Relaxed surfaces of YCo3GeB (P6/mmm)

Miller indices refer to the conventional cell with roughly a = 5.2 Å, c = 6.6 Å. A slab's termination, or an adsorbate's site, needn't be the most stable one. Unless it was free, the lattice is the bulk crystal's, which may come from another functional.

A (0001) slab (8 B, 24 Co, 8 Ge and 8 Y atoms), relaxed in r2SCAN:
48
Lattice="5.1499 0 0 0 8.9199 0 0 0 28.2913" pbc="T T F"
Y 0 0 7.708
Ge 2.575 1.595 7.705
Ge 2.575 7.325 7.705
Co 1.181 2.124 9.524
Co 3.969 2.124 9.524
Co 0 4.46 9.54
Co 1.181 6.796 9.524
Co 3.969 6.796 9.524
Co 2.575 0 9.55
Y 2.575 4.46 10.642
B 2.575 1.499 10.918
B 0 3.02 10.92
B 0 5.9 10.92
B 2.575 7.42 10.918
Y 0 0 11.012
Co 1.297 2.266 12.243
Co 3.853 2.266 12.243
Co 1.297 6.654 12.243
Co 3.853 6.654 12.243
Co 2.575 0 12.285
Co 0 4.46 12.287
Y 2.575 4.46 14.002
Ge 2.575 1.519 14.135
Ge 2.575 7.401 14.135
Ge 0 2.941 14.156
Ge 0 5.978 14.156
Y 0 0 14.289
Co 2.575 0 16.004
Co 1.278 2.194 16.048
Co 3.872 2.194 16.048
Co 0 4.46 16.007
Co 1.278 6.726 16.048
Co 3.872 6.726 16.048
Y 2.575 4.46 17.279
B 2.575 1.44 17.371
B 0 2.961 17.373
B 0 5.959 17.373
B 2.575 7.48 17.371
Y 0 0 17.649
Co 0 4.46 18.741
Co 2.575 0 18.751
Co 1.394 2.335 18.767
Co 3.756 2.335 18.767
Co 1.394 6.584 18.767
Co 3.756 6.584 18.767
Ge 0 2.865 20.586
Y 2.575 4.46 20.583
Ge 0 6.055 20.586

A (0001) slab with H added as an adsorbate (16 B, 48 Co, 16 Ge, 1 H and 16 Y atoms, net moment 0.1 μB), relaxed in r2SCAN with the first 54 atoms held:
97
Lattice="5.1499 8.9199 0 -5.1499 8.9199 0 0 0 28.2913" pbc="T T F"
Y 0 0 6.458
Ge -2.575 7.325 6.455
Ge 2.575 7.325 6.455
Y 0 8.92 6.458
Ge -2.575 10.515 6.455
Ge 2.575 10.515 6.455
Co -1.181 2.124 8.274
Co 1.181 2.124 8.274
Co 0 4.46 8.29
Co -1.181 6.796 8.274
Co 1.181 6.796 8.274
Co -2.575 8.92 8.3
Co 2.575 8.92 8.3
Co -1.181 11.044 8.274
Co 1.181 11.044 8.274
Co 0 13.38 8.29
Co -1.181 15.715 8.274
Co 1.181 15.715 8.274
Y -2.575 4.46 9.392
Y 2.575 4.46 9.392
B 0 3.02 9.67
B 0 5.9 9.67
B -2.575 7.42 9.668
B 2.575 7.42 9.668
B -2.575 10.419 9.668
B 2.575 10.419 9.668
B 0 11.939 9.67
B 0 14.82 9.67
Y 0 0 9.762
Y 0 8.92 9.762
Co -1.297 2.266 10.993
Co 1.297 2.266 10.993
Co 0 4.46 11.037
Co -1.297 6.654 10.993
Co 1.297 6.654 10.993
Co -2.575 8.92 11.035
Co 2.575 8.92 11.035
Co -1.297 11.186 10.993
Co 1.297 11.186 10.993
Co 0 13.38 11.037
Co -1.297 15.574 10.993
Co 1.297 15.574 10.993
Y -2.575 4.46 12.752
Y 2.575 4.46 12.752
Ge 0 2.941 12.906
Ge 0 5.978 12.906
Ge -2.575 7.401 12.885
Ge 2.575 7.401 12.885
Ge -2.575 10.438 12.885
Ge 2.575 10.438 12.885
Ge 0 11.861 12.906
Ge 0 14.898 12.906
Y 0 0 13.039
Y 0 8.92 13.039
Co 0 4.456 14.754
Co -3.866 6.722 14.794
Co -1.275 6.723 14.795
Co 1.28 6.722 14.792
Co 3.876 6.723 14.797
Co -2.568 8.922 14.751
Co 2.582 8.923 14.776
Co -3.871 11.116 14.802
Co -1.277 11.117 14.796
Co 1.28 11.114 14.796
Co 3.877 11.108 14.808
Co 0.004 13.379 14.756
Y -2.565 4.458 16.028
Y 2.573 4.459 16.034
B -0.001 2.955 16.135
B -0.001 5.959 16.119
B -2.57 7.484 16.118
B 2.574 7.468 16.119
B -2.57 10.364 16.123
B 2.574 10.378 16.121
B -0.003 11.887 16.118
B 0.005 14.877 16.119
Y -5.118 8.913 16.39
Y -0.009 8.922 16.392
Co -0.025 4.454 17.466
Co -3.749 6.586 17.51
Co -1.395 6.587 17.513
Co 1.393 6.591 17.507
Co 3.768 6.579 17.514
Co -2.558 8.924 17.507
Co 2.619 8.904 17.49
Co -3.735 11.267 17.527
Co -1.384 11.258 17.524
Co 1.39 11.265 17.505
Co 0.015 13.382 17.502
Co 3.805 11.197 17.57
H 3.848 9.717 18.261
Y -2.573 4.48 19.328
Ge 0.01 6.031 19.325
Ge 0.016 11.786 19.338
Y -2.534 13.415 19.341
Ge 0.017 15.008 19.336
Ge 0.039 2.97 19.361

A (0001) slab with H added as an adsorbate (16 B, 48 Co, 16 Ge, 1 H and 16 Y atoms, net moment 0.2 μB), relaxed in r2SCAN with the first 54 atoms held:
97
Lattice="5.1499 8.9199 0 -5.1499 8.9199 0 0 0 28.2913" pbc="T T F"
Y 0 0 6.458
Ge -2.575 7.325 6.455
Ge 2.575 7.325 6.455
Y 0 8.92 6.458
Ge -2.575 10.515 6.455
Ge 2.575 10.515 6.455
Co -1.181 2.124 8.274
Co 1.181 2.124 8.274
Co 0 4.46 8.29
Co -1.181 6.796 8.274
Co 1.181 6.796 8.274
Co -2.575 8.92 8.3
Co 2.575 8.92 8.3
Co -1.181 11.044 8.274
Co 1.181 11.044 8.274
Co 0 13.38 8.29
Co -1.181 15.715 8.274
Co 1.181 15.715 8.274
Y -2.575 4.46 9.392
Y 2.575 4.46 9.392
B 0 3.02 9.67
B 0 5.9 9.67
B -2.575 7.42 9.668
B 2.575 7.42 9.668
B -2.575 10.419 9.668
B 2.575 10.419 9.668
B 0 11.939 9.67
B 0 14.82 9.67
Y 0 0 9.762
Y 0 8.92 9.762
Co -1.297 2.266 10.993
Co 1.297 2.266 10.993
Co 0 4.46 11.037
Co -1.297 6.654 10.993
Co 1.297 6.654 10.993
Co -2.575 8.92 11.035
Co 2.575 8.92 11.035
Co -1.297 11.186 10.993
Co 1.297 11.186 10.993
Co 0 13.38 11.037
Co -1.297 15.574 10.993
Co 1.297 15.574 10.993
Y -2.575 4.46 12.752
Y 2.575 4.46 12.752
Ge 0 2.941 12.906
Ge 0 5.978 12.906
Ge -2.575 7.401 12.885
Ge 2.575 7.401 12.885
Ge -2.575 10.438 12.885
Ge 2.575 10.438 12.885
Ge 0 11.861 12.906
Ge 0 14.898 12.906
Y 0 0 13.039
Y 0 8.92 13.039
Co 0.002 4.461 14.757
Co -3.872 6.725 14.801
Co -1.278 6.725 14.801
Co 1.273 6.722 14.802
Co 3.877 6.722 14.802
Co -2.575 8.919 14.75
Co 2.575 8.916 14.765
Co -3.871 11.115 14.795
Co -1.279 11.115 14.795
Co 1.277 11.115 14.797
Co 3.873 11.115 14.797
Co -0.002 13.381 14.757
Y -2.575 4.462 16.033
Y 2.575 4.46 16.031
B 0.002 2.959 16.119
B -0.004 5.96 16.129
B -2.575 7.48 16.123
B 2.575 7.461 16.088
B -2.575 10.356 16.116
B 2.575 10.362 16.115
B -0.002 11.879 16.119
B 0.004 14.88 16.129
Y -5.14 8.919 16.395
Y -0.01 8.919 16.395
Co 0.009 4.463 17.484
Co -3.753 6.584 17.523
Co -1.397 6.584 17.523
Co -2.575 8.919 17.505
Co 2.575 8.911 17.495
Co 1.389 11.247 17.509
Co 3.761 11.247 17.509
Co -3.751 11.254 17.512
Co -1.399 11.254 17.512
Co -0.009 13.383 17.484
Co 1.392 6.593 17.55
Co 3.758 6.593 17.55
H 2.575 7.433 18.485
Ge 0.006 2.855 19.328
Ge -0.031 5.996 19.345
Ge -0.006 11.775 19.328
Y 2.575 13.331 19.341
Y -2.575 13.367 19.333
Ge 0.031 14.916 19.345

A (0001) slab with S added as an adsorbate (16 B, 48 Co, 16 Ge, 1 S and 16 Y atoms, net moment 3.4 μB), relaxed in r2SCAN with the first 54 atoms held:
97
Lattice="5.1499 8.9199 0 -5.1499 8.9199 0 0 0 28.2913" pbc="T T F"
Y 0 0 6.458
Ge -2.575 7.325 6.455
Ge 2.575 7.325 6.455
Y 0 8.92 6.458
Ge -2.575 10.515 6.455
Ge 2.575 10.515 6.455
Co -1.181 2.124 8.274
Co 1.181 2.124 8.274
Co 0 4.46 8.29
Co -1.181 6.796 8.274
Co 1.181 6.796 8.274
Co -2.575 8.92 8.3
Co 2.575 8.92 8.3
Co -1.181 11.044 8.274
Co 1.181 11.044 8.274
Co 0 13.38 8.29
Co -1.181 15.715 8.274
Co 1.181 15.715 8.274
Y -2.575 4.46 9.392
Y 2.575 4.46 9.392
B 0 3.02 9.67
B 0 5.9 9.67
B -2.575 7.42 9.668
B 2.575 7.42 9.668
B -2.575 10.419 9.668
B 2.575 10.419 9.668
B 0 11.939 9.67
B 0 14.82 9.67
Y 0 0 9.762
Y 0 8.92 9.762
Co -1.297 2.266 10.993
Co 1.297 2.266 10.993
Co 0 4.46 11.037
Co -1.297 6.654 10.993
Co 1.297 6.654 10.993
Co -2.575 8.92 11.035
Co 2.575 8.92 11.035
Co -1.297 11.186 10.993
Co 1.297 11.186 10.993
Co 0 13.38 11.037
Co -1.297 15.574 10.993
Co 1.297 15.574 10.993
Y -2.575 4.46 12.752
Y 2.575 4.46 12.752
Ge 0 2.941 12.906
Ge 0 5.978 12.906
Ge -2.575 7.401 12.885
Ge 2.575 7.401 12.885
Ge -2.575 10.438 12.885
Ge 2.575 10.438 12.885
Ge 0 11.861 12.906
Ge 0 14.898 12.906
Y 0 0 13.039
Y 0 8.92 13.039
Co 2.575 8.914 14.743
Co -0.003 4.459 14.752
Co -3.872 6.725 14.789
Co -1.278 6.725 14.789
Co 1.281 6.714 14.794
Co 3.869 6.714 14.794
Co -2.575 8.921 14.787
Co -3.877 11.12 14.805
Co -1.273 11.12 14.805
Co 1.283 11.116 14.785
Co 3.867 11.116 14.785
Co 0.003 13.379 14.752
Y -2.575 4.473 16.035
B -0.023 2.964 16.123
B 0.001 5.96 16.118
B -2.575 7.467 16.122
B 2.575 7.476 16.118
B 2.575 10.345 16.106
B -2.575 10.4 16.115
B 0.023 11.884 16.123
Y -2.575 13.336 16.058
B -0.001 14.88 16.118
Y 0.016 8.918 16.404
Y 5.134 8.918 16.404
Co 1.313 2.286 17.529
Co -0.007 4.462 17.465
Co -3.768 6.607 17.515
Co -1.382 6.607 17.515
Co 1.403 6.564 17.496
Co 3.747 6.564 17.496
Co -2.575 8.948 17.486
Co 2.575 8.917 17.491
Co -1.313 11.206 17.529
Co 1.417 11.271 17.497
Co 3.733 11.271 17.497
Co 0.007 13.382 17.465
S -2.575 10.367 19.128
Ge -0.132 2.945 19.34
Ge 0.048 6.043 19.322
Ge 0.132 11.865 19.34
Y -2.575 13.244 19.342
Ge -0.048 14.963 19.322
Y -2.575 4.581 19.36

A (0001) slab (4 B, 12 Co, 4 Ge and 4 Y atoms, net moment 3.8 μB), relaxed in r2SCAN with the first 9 atoms held:
24
Lattice="5.1499 0 0 -2.575 4.46 0 0 0 26.404" pbc="T T F"
Y 0 0 10.898
B 2.575 1.487 10.898
B 0 2.973 10.898
Co 2.575 0 12.258
Co -1.287 2.23 12.258
Co 1.287 2.23 12.258
Y 0 0 14.146
Ge 2.575 1.487 14.146
Ge 0 2.973 14.146
Y 0 0 7.647
Ge 2.575 1.487 7.656
Ge 0 2.973 7.656
Co 2.575 0 9.53
Co -1.287 2.23 9.53
Co 1.287 2.23 9.53
Co 2.575 0 16.022
Co -1.287 2.23 16.022
Co 1.287 2.23 16.022
B 2.575 1.487 17.387
B 0 2.973 17.387
Y 0 0 17.471
Co 2.575 0 18.768
Co -1.287 2.23 18.768
Co 1.287 2.23 18.768

A (10-11) slab (12 B, 36 Co, 12 Ge and 12 Y atoms), relaxed in r2SCAN:
72
Lattice="5.1499 0 0 0 15.7587 0 0 0 26.3302" pbc="T T F"
Y 0 12.652 7.767
Ge 2.575 0.869 8.042
Ge 0 8.787 8.136
Co 2.575 14.293 8.432
Co 0 6.351 8.493
Co 1.242 2.791 8.809
Co 3.908 2.791 8.809
Co 1.361 10.622 8.839
Co 3.789 10.622 8.839
B 2.575 12.242 8.834
B 0 4.329 8.887
Y 0 0.014 9.307
Y 2.575 7.817 9.274
B 2.575 3.535 10.142
Co 1.324 5.077 10.131
Co 3.826 5.077 10.131
B 0 11.364 10.15
Co 1.274 12.917 10.206
Co 3.875 12.917 10.206
Co 2.575 1.526 10.519
Co 0 9.41 10.594
Ge 0 7.061 10.737
Ge 2.575 14.898 10.697
Y 0 2.681 11.338
Y 2.575 10.503 11.372
Ge 2.575 6.234 11.874
Ge 0 14.093 11.869
Co 2.575 3.847 12.1
Co 0 11.692 12.124
Co 1.284 0.301 12.372
Co 3.866 0.301 12.372
Co 1.285 8.158 12.439
Co 3.865 8.158 12.439
B 2.575 1.851 12.534
B 0 9.721 12.574
Y 0 5.355 13.165
Y 2.575 13.234 13.165
B 0 0.989 13.757
B 2.575 8.858 13.797
Co 1.285 2.551 13.891
Co 3.865 2.551 13.891
Co 1.284 10.408 13.958
Co 3.866 10.408 13.958
Co 2.575 6.862 14.231
Co 0 14.776 14.207
Ge 2.575 4.476 14.457
Ge 0 12.375 14.461
Y 2.575 0.207 14.958
Y 0 8.028 14.992
Ge 0 3.648 15.594
Ge 2.575 11.569 15.633
Co 0 1.299 15.736
Co 2.575 9.183 15.812
Co 1.274 13.55 16.124
Co 3.875 13.55 16.124
Co 1.324 5.632 16.199
Co 3.826 5.632 16.199
B 2.575 7.174 16.188
B 0 15.104 16.181
Y 0 10.695 17.024
Y 2.575 2.892 17.057
B 0 6.38 17.443
Co 1.361 0.087 17.491
Co 3.789 0.087 17.491
Co 1.242 7.918 17.521
Co 3.908 7.918 17.521
B 2.575 14.225 17.497
Co 0 4.359 17.837
Co 2.575 12.175 17.899
Ge 0 1.922 18.194
Ge 2.575 9.84 18.289
Y 0 13.816 18.564

A (10-12) slab (16 B, 48 Co, 16 Ge and 16 Y atoms), relaxed in r2SCAN:
96
Lattice="5.1499 0 0 0 22.0688 0 0 0 25.376" pbc="T T F"
Ge 0 5.114 7.751
Co 2.575 8.326 7.755
Ge 0 16.148 7.751
Co 2.575 19.361 7.755
B 2.575 10.316 8
B 2.575 21.351 8
Co 1.244 0.617 8.646
Co 3.906 0.617 8.646
Y 2.575 3.728 8.572
Y 0 8.942 8.628
Co 1.244 11.651 8.646
Co 3.906 11.651 8.646
Y 2.575 14.763 8.572
Y 0 19.977 8.628
Co 1.381 6.454 9.047
Co 3.769 6.454 9.047
Co 1.381 17.488 9.047
Co 3.769 17.488 9.047
Ge 0 2.485 9.465
Ge 0 13.519 9.465
B 2.575 7.941 9.67
B 2.575 18.976 9.67
Co 2.575 9.926 9.896
Co 2.575 20.961 9.896
Co 0 4.702 10.255
Co 0 15.736 10.255
Ge 2.575 1.284 10.485
B 0 6.723 10.526
Ge 2.575 12.319 10.485
B 0 17.757 10.526
Co 1.278 8.124 11.159
Co 3.872 8.124 11.159
Co 1.278 19.159 11.159
Co 3.872 19.159 11.159
Y 0 11.017 11.303
Y 0 22.052 11.303
Y 2.575 5.489 11.439
Y 2.575 16.523 11.439
Co 1.281 2.928 11.561
Co 3.869 2.928 11.561
Co 1.281 13.963 11.561
Co 3.869 13.963 11.561
B 0 4.327 12.259
Ge 2.575 9.819 12.275
B 0 15.361 12.259
Ge 2.575 20.853 12.275
Co 0 6.321 12.495
Co 0 17.356 12.495
Co 2.575 1.108 12.881
Co 2.575 12.142 12.881
B 2.575 3.103 13.117
Ge 0 8.645 13.101
B 2.575 14.137 13.117
Ge 0 19.679 13.101
Co 1.294 4.501 13.815
Co 3.856 4.501 13.815
Co 1.294 15.535 13.815
Co 3.856 15.535 13.815
Y 0 1.94 13.937
Y 0 12.975 13.937
Y 2.575 7.446 14.073
Y 2.575 18.481 14.073
Co 1.297 10.339 14.217
Co 3.853 10.339 14.217
Co 1.297 21.374 14.217
Co 3.853 21.374 14.217
B 2.575 0.706 14.85
Ge 0 6.145 14.891
B 2.575 11.741 14.85
Ge 0 17.179 14.891
Co 2.575 2.727 15.121
Co 2.575 13.762 15.121
Co 0 8.537 15.48
Co 0 19.571 15.48
B 0 10.522 15.706
B 0 21.557 15.706
Ge 2.575 4.944 15.911
Ge 2.575 15.979 15.911
Co 1.194 0.975 16.329
Co 3.956 0.975 16.329
Co 1.194 12.01 16.329
Co 3.956 12.01 16.329
Co 1.331 6.812 16.73
Co 3.819 6.812 16.73
Y 2.575 9.521 16.748
Co 1.331 17.847 16.73
Co 3.819 17.847 16.73
Y 2.575 20.555 16.748
Y 0 3.701 16.804
Y 0 14.735 16.804
B 0 8.147 17.376
B 0 19.182 17.376
Ge 2.575 2.315 17.625
Co 0 10.137 17.621
Ge 2.575 13.35 17.625
Co 0 21.172 17.621

A (10-10) slab (12 B, 36 Co, 12 Ge and 12 Y atoms), relaxed in r2SCAN with the first 24 atoms held:
72
Lattice="5.1499 0 0 0 12.9913 0 0 0 27.1933" pbc="T T F"
Y 2.575 0 12.11
Co 0 1.887 12.11
Y 2.575 3.248 12.11
Co 0 4.608 12.11
Y 2.575 6.496 12.11
Co 0 8.383 12.11
Y 2.575 9.743 12.11
Co 0 11.104 12.11
Ge 0 0 13.597
B 0 3.248 13.597
Ge 0 6.496 13.597
B 0 9.743 13.597
Co 1.287 1.887 14.34
Co 3.862 1.887 14.34
Co 1.287 4.608 14.34
Co 3.862 4.608 14.34
Co 1.287 8.383 14.34
Co 3.862 8.383 14.34
Co 1.287 11.104 14.34
Co 3.862 11.104 14.34
Ge 2.575 0 15.083
B 2.575 3.248 15.083
Ge 2.575 6.496 15.083
B 2.575 9.743 15.083
Y 0 0 7.637
Co 2.575 1.963 7.632
Co 2.575 4.533 7.632
Y 0 6.496 7.637
Co 2.575 8.459 7.632
Co 2.575 11.028 7.632
Y 0 3.248 7.816
Y 0 9.743 7.816
Ge 2.575 0 9.001
Ge 2.575 6.496 9.001
B 2.575 3.248 9.148
B 2.575 9.743 9.148
Co 1.281 1.867 9.879
Co 3.869 1.867 9.879
Co 1.281 4.629 9.879
Co 3.869 4.629 9.879
Co 1.281 8.362 9.879
Co 3.869 8.362 9.879
Co 1.281 11.124 9.879
Co 3.869 11.124 9.879
Ge 0 0 10.618
B 0 3.248 10.632
Ge 0 6.496 10.618
B 0 9.743 10.632
Y 0 3.248 16.531
Y 0 9.743 16.531
Y 0 0 16.58
Co 2.575 1.853 16.58
Co 2.575 4.643 16.58
Y 0 6.496 16.58
Co 2.575 8.348 16.58
Co 2.575 11.138 16.58
B 2.575 3.248 18.065
B 2.575 9.743 18.065
Ge 2.575 0 18.26
Ge 2.575 6.496 18.26
Co 1.278 1.913 18.776
Co 3.872 1.913 18.776
Co 1.278 4.583 18.776
Co 3.872 4.583 18.776
Co 1.278 8.408 18.776
Co 3.872 8.408 18.776
Co 1.278 11.078 18.776
Co 3.872 11.078 18.776
B 0 3.248 19.192
B 0 9.743 19.192
Ge 0 0 19.471
Ge 0 6.496 19.471

A (20-21) slab (12 B, 36 Co, 12 Ge and 12 Y atoms, net moment 0.2 μB), relaxed in r2SCAN with the first 26 atoms held:
72
Lattice="5.1499 0 0 2.575 13.7355 0 0 0 27.6034" pbc="T T F"
Y 2.575 4.695 11.517
B 5.15 1.141 11.868
Co 5.15 6.481 12.13
Co 3.862 13.348 12.13
Co 6.437 13.348 12.13
Ge 5.15 11.322 12.22
Y 2.575 7.767 12.571
Ge 5.15 4.213 12.923
Co 1.287 2.186 13.013
Co 3.862 2.186 13.013
Co 5.15 9.054 13.013
B 2.575 0.658 13.274
Y 2.575 10.839 13.626
B 5.15 7.285 13.977
Co 1.287 5.756 14.239
Co 3.862 5.756 14.239
Co 5.15 12.624 14.239
Ge 2.575 3.73 14.329
Y 5.15 0.175 14.681
Ge 5.15 10.356 15.032
Co 2.575 1.462 15.122
Co 3.862 8.33 15.122
Co 6.437 8.33 15.122
B 2.575 6.802 15.384
Y 5.15 3.247 15.735
B 5.15 13.428 16.087
Ge 2.575 12.621 7.809
B 2.575 2.324 7.879
Co 1.268 0.952 8.049
Co 3.882 0.952 8.049
Co 2.575 7.985 8.046
Y 5.15 9.048 8.501
Ge 2.575 5.632 8.597
Co 1.322 3.537 8.74
Co 3.828 3.537 8.74
Co 2.575 10.449 8.741
B 5.15 2.075 9.077
Y 5.15 12.314 9.29
B 2.575 8.76 9.847
Ge 5.15 5.218 9.889
Co 5.15 0.284 10.058
Co 3.854 7.178 10.051
Co 6.446 7.178 10.051
Y 2.575 1.612 10.532
Ge 2.575 11.764 10.765
Co 5.15 2.941 10.891
Co 3.881 9.783 10.91
Co 6.419 9.783 10.91
B 5.15 8.248 11.19
Co 2.575 5.024 16.338
Ge 2.575 9.899 16.442
Co 3.868 11.914 16.366
Co 6.432 11.914 16.366
Y 5.15 6.312 16.709
Ge 2.575 2.782 17.128
Co 2.575 7.642 17.224
Co 1.295 0.762 17.257
Co 3.855 0.762 17.257
B 2.575 12.901 17.561
Y 5.15 9.319 17.945
B 2.575 5.803 18.163
Co 1.284 4.342 18.504
Co 3.866 4.342 18.504
Co 2.575 11.076 18.467
Ge 5.15 2.339 18.682
Y 5.15 12.492 18.827
Co 3.86 6.911 19.209
Co 6.44 6.911 19.209
Co 5.15 0.112 19.303
B 5.15 5.492 19.361
Ge 2.575 8.97 19.469
Y 2.575 2.024 19.895
